Relaxed structures: R-3m PdCoO2(01-15) on Fm-3m ZrN(100)

5 cells of PdCoO2(01-15) on 10 of ZrN(100), with [5-501] along [01-2]; the film is strained by +2.8% and +0.9% in the plane and −1.8% along its normal. The learned potential PET-MAD placed the film on the substrate, for up to three pairs of terminations. DFT then relaxed up to 6 Å on each side of the interface, with the rest of the substrate held and the rest of the film rigid, and the same atoms of each slab alone.

The interface (30 Co, 60 N, 60 O, 30 Pd and 60 Zr atoms), relaxed in r2SCAN+rVV10:
240
Lattice="3.2387 9.716 0 -9.716 3.2387 0 0 0 38.4" pbc="T T F"
N -9.712 3.24 7.029
N -6.473 3.24 7.029
N -3.234 3.24 7.029
N 0.004 3.24 7.029
N -6.473 6.478 7.029
N -3.234 6.478 7.029
N 0.004 6.478 7.029
N -6.473 9.717 7.029
N -3.234 9.717 7.029
N 0.004 9.717 7.029
Zr -4.856 1.62 7.233
Zr -1.618 1.62 7.233
Zr -8.095 4.858 7.233
Zr -4.856 4.858 7.233
Zr -1.618 4.858 7.233
Zr -8.095 8.097 7.233
Zr -4.857 8.097 7.233
Zr -1.618 8.097 7.233
Zr 1.621 8.097 7.233
Zr -4.856 11.336 7.233
N -4.856 1.619 9.385
N -1.617 1.619 9.385
Zr -6.478 3.237 9.417
Zr -3.239 3.237 9.417
Zr -0.001 3.238 9.417
N -8.095 4.857 9.385
N -4.856 4.857 9.385
N -1.617 4.857 9.385
Zr -6.478 6.476 9.417
Zr -3.239 6.476 9.417
Zr -0.001 6.476 9.417
N -8.095 8.096 9.385
N -4.856 8.096 9.385
N -1.617 8.096 9.385
N 1.621 8.096 9.385
Zr -6.478 9.715 9.417
Zr -3.239 9.715 9.417
Zr 0 9.715 9.417
Zr 3.238 9.715 9.417
N -4.856 11.335 9.385
N 0 0 11.694
Zr -4.858 1.619 11.694
Zr -1.619 1.619 11.694
N -6.477 3.239 11.694
N -3.239 3.239 11.694
N 0 3.239 11.694
Zr -8.097 4.858 11.694
Zr -4.858 4.858 11.694
Zr -1.619 4.858 11.694
Zr 1.619 4.858 11.694
N -6.477 6.477 11.694
N -3.239 6.477 11.694
N 0 6.477 11.694
Zr -4.858 8.097 11.694
Zr -1.619 8.097 11.694
Zr 1.619 8.097 11.694
N -6.477 9.716 11.694
N -3.239 9.716 11.694
N 0 9.716 11.694
Zr -4.858 11.335 11.694
Zr 0 0 13.984
N -4.858 1.619 13.984
N -1.619 1.619 13.984
Zr -6.477 3.239 13.984
Zr -3.239 3.239 13.984
Zr 0 3.239 13.984
N -8.097 4.858 13.984
N -4.858 4.858 13.984
N -1.619 4.858 13.984
N 1.619 4.858 13.984
Zr -6.477 6.477 13.984
Zr -3.239 6.477 13.984
Zr 0 6.477 13.984
N -4.858 8.097 13.984
N -1.619 8.097 13.984
N 1.619 8.097 13.984
Zr -6.477 9.716 13.984
Zr -3.239 9.716 13.984
Zr 0 9.716 13.984
N -4.858 11.335 13.984
N -9.704 3.238 16.219
Zr -1.54 1.598 16.308
N -3.238 3.235 16.305
N -0.005 3.244 16.296
Zr -4.889 4.917 16.302
Zr -1.606 4.885 16.255
N -6.491 6.49 16.258
N -0.001 6.466 16.318
Zr -8.107 8.054 16.304
Zr -4.842 8.091 16.335
Zr -1.639 8.099 16.251
Zr 1.644 8.108 16.271
N -6.473 9.709 16.319
N -3.242 9.723 16.303
N 0.015 9.725 16.31
Zr -1.653 11.32 16.252
Zr -4.856 11.373 16.292
N -6.466 3.249 16.371
Zr -8.101 4.845 16.375
N -3.241 6.487 16.372
N -1.639 4.858 18.409
N 1.524 7.983 18.39
N -1.602 11.293 18.429
N -1.607 1.699 18.512
Zr -3.22 3.23 18.516
N 1.564 4.835 18.481
N -8.157 4.916 18.466
N -4.913 4.869 18.455
N -4.831 8.194 18.464
Zr -0.003 9.687 18.515
N -4.817 11.358 18.5
N -1.592 8.152 18.609
Zr -6.45 9.774 18.58
Zr -6.326 3.193 18.758
Zr -3.15 6.459 18.787
Zr 0.016 6.459 18.756
Zr -0.147 3.302 19.005
Zr -3.23 9.796 18.991
Zr -6.839 6.435 19.274
Zr -9.161 3.279 19.621
Pd -4.278 4.541 20.442
Pd 1.747 8.532 20.427
Pd -2.616 1.492 20.467
Pd -4.82 7.43 20.46
O -0.793 4.003 20.928
O -2.173 6.72 20.906
Pd -6.702 9.36 20.942
O 0.515 1.543 21.083
Co -0.435 5.894 21.124
O -3.348 9.45 21.054
Co -2.938 11.27 21.233
O -4.732 12.044 21.18
Co 0.967 3.376 21.274
Co -7.404 4.094 21.286
O -6.952 5.991 21.323
Co -1.637 8.565 21.251
O -5.719 3.344 21.45
O 0.005 7.731 21.43
O -1.152 10.48 21.387
O 1.27 5.193 21.47
Pd -2.271 3.456 22.256
Pd -0.928 0.834 22.385
Pd -3.482 6.077 22.351
Pd -6.126 11.354 22.467
Pd -4.734 8.809 22.553
O -1.506 8.699 23.15
Co -5.544 3.447 23.338
O 1.136 3.517 23.286
O -7.28 4.237 23.281
Co -6.809 6.059 23.333
O -0.199 6.092 23.297
Co 0.239 7.921 23.316
Co -1.024 10.564 23.291
O -2.76 11.32 23.252
O -3.776 2.709 23.408
O -5.04 5.317 23.428
Co 1.531 5.364 23.353
O 2.02 7.24 23.44
O -6.354 7.929 23.446
O 0.739 9.802 23.405
Pd -0.366 2.792 24.343
Pd -2.938 7.956 24.325
Pd -8.769 3.496 24.377
Pd -1.645 5.372 24.381
Pd -4.222 10.63 24.396
O -5.38 3.534 25.211
O 1.746 5.477 25.221
O -6.673 6.13 25.195
O 0.434 8.065 25.199
O -0.858 10.645 25.183
Co -3.63 2.783 25.3
Co -4.915 5.381 25.307
Co 2.193 7.327 25.311
Co -6.215 7.983 25.313
Co 0.898 9.909 25.294
O -1.882 2.043 25.404
O -3.174 4.627 25.418
O -4.45 7.231 25.414
O 2.66 9.181 25.411
O -5.758 9.839 25.419
Pd -6.886 2.781 26.301
Pd 0.238 4.724 26.301
Pd -8.182 5.372 26.301
Pd -1.057 7.315 26.301
Pd -2.352 9.906 26.301
O -3.468 2.873 27.184
O -4.763 5.464 27.184
O 2.362 7.407 27.184
O -6.059 8.055 27.184
O 1.067 9.998 27.184
Co -1.712 2.131 27.294
Co -3.007 4.722 27.294
Co -4.303 7.313 27.294
Co 2.822 9.256 27.294
Co -5.598 9.904 27.294
O 0.032 1.383 27.387
O -1.263 3.974 27.387
O -2.559 6.564 27.387
O -3.854 9.155 27.387
O -5.15 11.746 27.387
Pd -4.975 2.119 28.254
Pd -6.27 4.71 28.254
Pd 0.855 6.653 28.254
Pd -7.566 7.301 28.254
Pd -0.441 9.244 28.254
O -1.563 2.206 29.183
O -2.858 4.796 29.183
O -4.154 7.388 29.183
O 2.971 9.331 29.183
O -5.449 9.978 29.183
Co 0.193 1.465 29.288
O 0.647 3.31 29.335
O -7.774 3.958 29.335
Co -1.102 4.056 29.288
O -0.648 5.901 29.335
Co -2.398 6.646 29.288
O -1.944 8.492 29.335
Co -3.693 9.237 29.288
O -3.239 11.083 29.335
Co -4.989 11.828 29.288
Pd -3.127 1.425 30.2
Pd -4.422 4.016 30.2
Pd -5.718 6.606 30.2
Pd 1.407 8.55 30.2
Pd -7.013 9.197 30.2
O 0.456 1.597 31.13
Co 0.898 3.437 31.136
Co -7.523 4.085 31.136
O -0.839 4.188 31.13
Co -0.398 6.028 31.136
O -2.135 6.779 31.13
Co -1.693 8.619 31.136
O -3.43 9.37 31.13
Co -2.989 11.21 31.136
O -4.726 11.961 31.13
O -5.844 3.303 31.321
O 1.282 5.247 31.321
O -7.139 5.894 31.321
O -0.014 7.838 31.321
O -1.309 10.428 31.321

The strained slab of R-3m PdCoO2(01-15) alone (30 Co, 60 O and 30 Pd atoms), relaxed in r2SCAN+rVV10:
120
Lattice="3.2387 9.716 0 -9.716 3.2387 0 0 0 24" pbc="T T F"
Pd -2.772 1.621 6.616
Pd -4.068 4.212 6.616
Pd -5.364 6.803 6.616
Pd 1.762 8.746 6.616
Pd -6.659 9.393 6.616
O 0.532 1.654 7.317
O -0.763 4.245 7.317
O -2.059 6.836 7.317
O -3.354 9.427 7.317
O -4.65 12.018 7.317
O -5.717 3.388 7.498
Co 0.92 3.468 7.486
Co -7.5 4.115 7.486
O 1.408 5.331 7.498
O -7.013 5.979 7.498
Co -0.375 6.059 7.486
O 0.112 7.922 7.498
Co -1.671 8.649 7.486
O -1.183 10.513 7.498
Co -2.966 11.24 7.486
Pd -0.907 0.934 8.453
Pd -2.202 3.526 8.453
Pd -3.498 6.116 8.453
Pd -4.793 8.707 8.453
Pd -6.089 11.298 8.453
O 1.158 3.586 9.306
O -7.263 4.234 9.306
O -0.138 6.177 9.306
O -1.433 8.768 9.306
O -2.729 11.359 9.306
Co -5.511 3.491 9.389
Co 1.614 5.434 9.389
Co -6.806 6.082 9.389
Co 0.319 8.025 9.389
Co -0.977 10.616 9.389
O -3.749 2.752 9.493
O -5.045 5.343 9.493
O 2.08 7.286 9.493
O -6.34 7.934 9.493
O 0.785 9.877 9.493
Pd -0.342 2.836 10.394
Pd -8.762 3.484 10.394
Pd -1.637 5.427 10.394
Pd -2.933 8.018 10.394
Pd -4.228 10.609 10.394
O -5.356 3.568 11.269
O 1.77 5.511 11.269
O -6.651 6.159 11.269
O 0.474 8.102 11.269
O -0.821 10.693 11.269
Co -3.6 2.826 11.37
Co -4.896 5.418 11.37
Co 2.229 7.361 11.37
Co -6.191 8.008 11.37
Co 0.934 9.952 11.37
O -1.844 2.085 11.47
O -3.14 4.676 11.47
O -4.435 7.267 11.47
O 2.69 9.21 11.47
O -5.731 9.858 11.47
Pd -6.862 2.814 12.361
Pd 0.263 4.757 12.361
Pd -8.157 5.404 12.361
Pd -1.032 7.348 12.361
Pd -2.328 9.939 12.361
O -3.443 2.906 13.244
O -4.738 5.497 13.244
O 2.387 7.44 13.244
O -6.034 8.088 13.244
O 1.091 10.031 13.244
O 0.057 1.415 13.447
Co -1.687 2.164 13.354
O -1.239 4.006 13.447
Co -2.983 4.755 13.354
O -2.534 6.597 13.447
Co -4.278 7.345 13.354
O -3.83 9.188 13.447
Co 2.847 9.289 13.354
Co -5.574 9.936 13.354
O -5.125 11.779 13.447
Pd -4.95 2.151 14.314
Pd -6.245 4.742 14.314
Pd 0.88 6.685 14.314
Pd -7.541 7.333 14.314
Pd -0.416 9.276 14.314
O -1.538 2.238 15.243
O -2.833 4.829 15.243
O -4.129 7.42 15.243
O 2.996 9.363 15.243
O -5.425 10.011 15.243
Co 0.218 1.497 15.348
Co -1.078 4.088 15.348
Co -2.373 6.679 15.348
Co -3.668 9.27 15.348
Co -4.964 11.861 15.348
O 0.672 3.342 15.395
O -7.749 3.99 15.395
O -0.624 5.933 15.395
O -1.919 8.524 15.395
O -3.215 11.115 15.395
Pd -3.102 1.457 16.26
Pd -4.398 4.048 16.26
Pd -5.693 6.639 16.26
Pd 1.432 8.582 16.26
Pd -6.989 9.23 16.26
O 0.481 1.629 17.19
Co 0.923 3.47 17.196
Co -7.498 4.118 17.196
O -0.814 4.22 17.19
Co -0.373 6.061 17.196
O -2.11 6.811 17.19
Co -1.668 8.652 17.196
O -3.405 9.402 17.19
Co -2.964 11.243 17.196
O -4.701 11.993 17.19
O -5.819 3.336 17.381
O 1.306 5.279 17.381
O -7.114 5.927 17.381
O 0.011 7.87 17.381
O -1.285 10.461 17.381

The interface (30 Co, 60 N, 60 O, 30 Pd and 60 Zr atoms), relaxed in r2SCAN+rVV10:
240
Lattice="3.2387 9.716 0 -9.716 3.2387 0 0 0 38.4" pbc="T T F"
N -9.712 3.24 6.973
N -6.473 3.24 6.973
N -3.234 3.24 6.973
N 0.004 3.24 6.973
N -6.473 6.478 6.973
N -3.234 6.478 6.973
N 0.004 6.478 6.973
N -6.473 9.717 6.973
N -3.234 9.717 6.973
N 0.004 9.717 6.973
Zr -4.856 1.62 7.176
Zr -1.618 1.62 7.176
Zr -8.095 4.858 7.176
Zr -4.856 4.858 7.176
Zr -1.618 4.858 7.176
Zr -8.095 8.097 7.176
Zr -4.857 8.097 7.176
Zr -1.618 8.097 7.176
Zr 1.621 8.097 7.176
Zr -4.856 11.336 7.176
N -4.856 1.619 9.328
N -1.617 1.619 9.328
N -8.095 4.857 9.328
N -4.856 4.857 9.328
N -1.617 4.857 9.328
N -8.095 8.096 9.328
N -4.856 8.096 9.328
N -1.617 8.096 9.328
N 1.621 8.096 9.328
N -4.856 11.335 9.328
Zr -6.478 3.237 9.36
Zr -3.239 3.237 9.36
Zr -0.001 3.238 9.36
Zr -6.478 6.476 9.36
Zr -3.239 6.476 9.36
Zr -0.001 6.476 9.36
Zr -6.478 9.715 9.36
Zr -3.239 9.715 9.36
Zr 0 9.715 9.36
Zr 3.238 9.715 9.36
N 0 0 11.637
Zr -4.858 1.619 11.637
Zr -1.619 1.619 11.637
N -6.477 3.239 11.637
N -3.239 3.239 11.637
N 0 3.239 11.637
Zr -8.097 4.858 11.637
Zr -4.858 4.858 11.637
Zr -1.619 4.858 11.637
Zr 1.619 4.858 11.637
N -6.477 6.477 11.637
N -3.239 6.477 11.637
N 0 6.477 11.637
Zr -4.858 8.097 11.637
Zr -1.619 8.097 11.637
Zr 1.619 8.097 11.637
N -6.477 9.716 11.637
N -3.239 9.716 11.637
N 0 9.716 11.637
Zr -4.858 11.335 11.637
Zr 0 0 13.927
N -4.858 1.619 13.927
N -1.619 1.619 13.927
Zr -6.477 3.239 13.927
Zr -3.239 3.239 13.927
Zr 0 3.239 13.927
N -8.097 4.858 13.927
N -4.858 4.858 13.927
N -1.619 4.858 13.927
N 1.619 4.858 13.927
Zr -6.477 6.477 13.927
Zr -3.239 6.477 13.927
Zr 0 6.477 13.927
N -4.858 8.097 13.927
N -1.619 8.097 13.927
N 1.619 8.097 13.927
Zr -6.477 9.716 13.927
Zr -3.239 9.716 13.927
Zr 0 9.716 13.927
N -4.858 11.335 13.927
Zr -1.611 1.619 16.247
N -3.255 3.245 16.248
N -0.013 3.236 16.217
Zr -1.626 4.843 16.209
Zr -8.125 4.869 16.225
Zr -4.878 4.907 16.218
Zr -8.11 8.048 16.229
Zr -4.847 8.107 16.223
Zr -1.63 8.134 16.237
Zr 1.631 8.111 16.207
Zr -4.833 11.292 16.225
Zr -1.617 11.3 16.224
N -6.481 3.236 16.3
N -6.498 6.479 16.327
N -3.235 6.486 16.293
N -0.004 6.473 16.292
N -6.484 9.71 16.264
N -3.227 9.708 16.271
N 0.009 9.716 16.287
N -6.457 12.931 16.266
N -1.561 1.627 18.318
N -4.984 4.848 18.326
N 1.572 8.033 18.311
N 1.518 4.797 18.434
N -1.577 4.89 18.355
N -4.723 11.322 18.372
N -1.641 11.314 18.445
N -8.117 4.849 18.486
Zr 0 6.451 18.506
N -4.837 8.127 18.529
N -1.563 8.129 18.463
Zr -6.46 3.222 18.557
Zr -3.314 3.312 18.588
Zr -6.517 9.662 18.583
Zr -3.195 6.556 18.654
Zr -6.394 12.864 18.701
Zr -6.556 6.397 18.754
Zr 0.102 9.708 18.848
Zr -0.183 3.196 19.044
Zr -3.19 9.808 19.023
O -5.463 6.254 20.53
O -2.845 1.033 20.619
O -4.063 3.538 20.57
Co -4.94 8.085 20.649
O -6.678 8.926 20.577
O -3.201 7.245 20.706
O -4.372 9.933 20.738
O -0.538 2.219 20.83
Co -2.315 2.888 20.815
Co -3.662 5.351 20.751
O 1.714 8.24 20.819
Co -6.285 10.783 20.774
O -5.825 12.612 20.766
O -1.886 4.702 20.933
Co 2.097 10.024 20.861
Pd -5.6 2.864 21.669
Pd 1.53 4.882 21.697
Pd -6.907 5.519 21.704
Pd -1.109 9.994 21.685
Pd 0.259 7.437 21.823
O -4.801 8.143 22.534
O -0.859 0.435 22.745
O -3.496 5.554 22.682
Co -3.043 7.384 22.687
Co -4.319 10 22.693
O -6.043 10.766 22.693
Co -5.605 12.62 22.734
Co -0.408 2.26 22.768
O -2.167 2.96 22.752
O 0.038 4.113 22.819
O -8.373 4.75 22.82
Co -1.746 4.81 22.763
O -1.293 6.655 22.814
O -2.586 9.234 22.782
O -3.855 11.854 22.791
Pd -4.98 4.813 23.735
Pd -6.279 7.403 23.677
Pd -3.679 2.215 23.764
Pd 2.169 6.768 23.75
Pd 0.85 9.383 23.758
O -0.265 2.322 24.614
O -8.695 2.959 24.59
O -1.565 4.907 24.633
O -2.892 7.484 24.561
O -4.18 10.069 24.564
Co 0.19 4.173 24.7
Co -8.229 4.811 24.698
Co -1.125 6.75 24.692
Co -2.425 9.331 24.678
Co -3.709 11.924 24.685
O -6.488 4.053 24.796
O 0.64 6.018 24.799
O -7.766 6.662 24.793
O -0.671 8.601 24.792
O -1.967 11.175 24.794
Pd -1.789 1.554 25.681
Pd -3.084 4.145 25.681
Pd -4.38 6.736 25.681
Pd 2.745 8.679 25.681
Pd -5.675 9.327 25.681
O -6.792 2.293 26.573
O 0.333 4.237 26.573
O -8.087 4.884 26.573
O -0.962 6.827 26.573
O -2.258 9.418 26.573
Co -6.333 4.141 26.67
Co 0.792 6.085 26.67
Co -7.629 6.732 26.67
Co -0.504 8.676 26.67
Co -1.799 11.267 26.67
O -4.581 3.397 26.776
O -5.877 5.988 26.776
O 1.248 7.931 26.776
O -7.172 8.579 26.776
O -0.047 10.522 26.776
Pd 0.125 0.892 27.649
Pd -1.171 3.483 27.649
Pd -2.466 6.074 27.649
Pd -3.761 8.665 27.649
Pd -5.057 11.255 27.649
O -6.184 4.216 28.547
O 0.941 6.16 28.547
O -7.48 6.807 28.547
O -0.355 8.75 28.547
O -1.65 11.341 28.547
O -2.669 2.734 28.744
Co -4.426 3.476 28.656
O -3.964 5.325 28.744
Co -5.722 6.067 28.656
O -5.26 7.916 28.744
Co 1.403 8.01 28.656
Co -7.017 8.658 28.656
O 1.865 9.859 28.744
O -6.555 10.507 28.744
Co 0.108 10.601 28.656
Pd 0.683 2.792 29.594
Pd -7.737 3.44 29.594
Pd -0.612 5.383 29.594
Pd -1.907 7.974 29.594
Pd -3.203 10.565 29.594
O -2.926 0.989 30.547
O -4.222 3.58 30.547
O -5.517 6.171 30.547
O 1.608 8.114 30.547
O -6.812 8.762 30.547
Co -2.44 2.852 30.572
Co -3.735 5.443 30.572
Co -5.031 8.034 30.572
Co 2.095 9.977 30.572
Co -6.326 10.625 30.572
O -0.758 2.073 30.745
O -2.053 4.664 30.745
O -3.349 7.255 30.745
O -4.644 9.846 30.745
O -5.94 12.437 30.745
Pd -5.867 2.758 31.419
Pd 1.258 4.701 31.419
Pd -7.163 5.349 31.419
Pd -0.038 7.292 31.419
Pd -1.333 9.883 31.419

The strained slab of R-3m PdCoO2(01-15) alone (30 Co, 60 O and 30 Pd atoms), relaxed in r2SCAN+rVV10:
120
Lattice="3.2387 9.716 0 -9.716 3.2387 0 0 0 24" pbc="T T F"
O -2.813 1.028 6.639
O -4.109 3.62 6.639
O -5.404 6.211 6.639
O 1.721 8.154 6.639
O -6.7 8.802 6.639
O -0.675 2.098 6.818
Co -2.424 2.842 6.81
O -1.97 4.688 6.818
Co -3.719 5.434 6.81
O -3.266 7.28 6.818
Co -5.015 8.025 6.81
O -4.561 9.871 6.818
Co 2.11 9.968 6.81
Co -6.31 10.616 6.81
O -5.857 12.461 6.818
Pd -5.538 2.905 7.75
Pd 1.587 4.848 7.75
Pd -6.833 5.496 7.75
Pd 0.292 7.439 7.75
Pd -1.004 10.03 7.75
O -0.9 0.365 8.617
O -2.195 2.956 8.617
O -3.491 5.547 8.617
O -4.786 8.138 8.617
O -6.082 10.729 8.617
Co -0.441 2.214 8.665
Co -1.737 4.805 8.665
Co -3.032 7.396 8.665
Co -4.328 9.987 8.665
Co -5.623 12.578 8.665
O 0.024 4.066 8.771
O -8.396 4.714 8.771
O -1.271 6.657 8.771
O -2.567 9.248 8.771
O -3.862 11.839 8.771
Pd -3.691 2.208 9.691
Pd -4.987 4.799 9.691
Pd 2.138 6.743 9.691
Pd -6.282 7.39 9.691
Pd 0.843 9.334 9.691
O -0.282 2.293 10.562
O -8.703 2.941 10.562
Co 0.171 4.139 10.649
Co -8.25 4.787 10.649
O -1.578 4.884 10.562
Co -1.125 6.731 10.649
O -2.874 7.475 10.562
Co -2.42 9.321 10.649
O -4.169 10.066 10.562
Co -3.716 11.912 10.649
O -6.49 4.048 10.758
O 0.635 5.991 10.758
O -7.786 6.639 10.758
O -0.66 8.582 10.758
O -1.956 11.173 10.758
Pd -1.786 1.54 11.643
Pd -3.082 4.131 11.643
Pd -4.377 6.722 11.643
Pd 2.748 8.665 11.643
Pd -5.673 9.313 11.643
O -6.789 2.28 12.535
O 0.336 4.223 12.535
O -8.085 4.871 12.535
O -0.96 6.814 12.535
O -2.255 9.405 12.535
Co -6.331 4.128 12.632
Co 0.794 6.071 12.632
Co -7.626 6.719 12.632
Co -0.501 8.662 12.632
Co -1.797 11.253 12.632
O -4.579 3.383 12.738
O -5.874 5.974 12.738
O 1.251 7.918 12.738
O -7.169 8.565 12.738
O -0.044 10.508 12.738
Pd 0.128 0.878 13.612
Pd -1.168 3.469 13.612
Pd -2.463 6.06 13.612
Pd -3.759 8.651 13.612
Pd -5.054 11.242 13.612
O -6.182 4.203 14.509
O 0.943 6.146 14.509
O -7.477 6.793 14.509
O -0.352 8.737 14.509
O -1.647 11.328 14.509
Co -4.424 3.462 14.618
Co -5.719 6.053 14.618
Co 1.406 7.996 14.618
Co -7.015 8.644 14.618
Co 0.11 10.587 14.618
O -2.666 2.72 14.707
O -3.962 5.311 14.707
O -5.257 7.902 14.707
O 1.868 9.845 14.707
O -6.553 10.493 14.707
Pd 0.686 2.779 15.556
Pd -7.734 3.426 15.556
Pd -0.609 5.37 15.556
Pd -1.905 7.961 15.556
Pd -3.2 10.552 15.556
O -2.924 0.975 16.509
Co -2.437 2.838 16.534
O -4.219 3.566 16.509
Co -3.732 5.429 16.534
O -5.514 6.157 16.509
Co -5.028 8.02 16.534
O 1.611 8.1 16.509
O -6.81 8.748 16.509
Co 2.097 9.964 16.534
Co -6.324 10.611 16.534
O -0.755 2.059 16.707
O -2.051 4.65 16.707
O -3.346 7.241 16.707
O -4.642 9.832 16.707
O -5.937 12.423 16.707
Pd -5.865 2.745 17.381
Pd 1.26 4.688 17.381
Pd -7.16 5.335 17.381
Pd -0.035 7.279 17.381
Pd -1.331 9.87 17.381
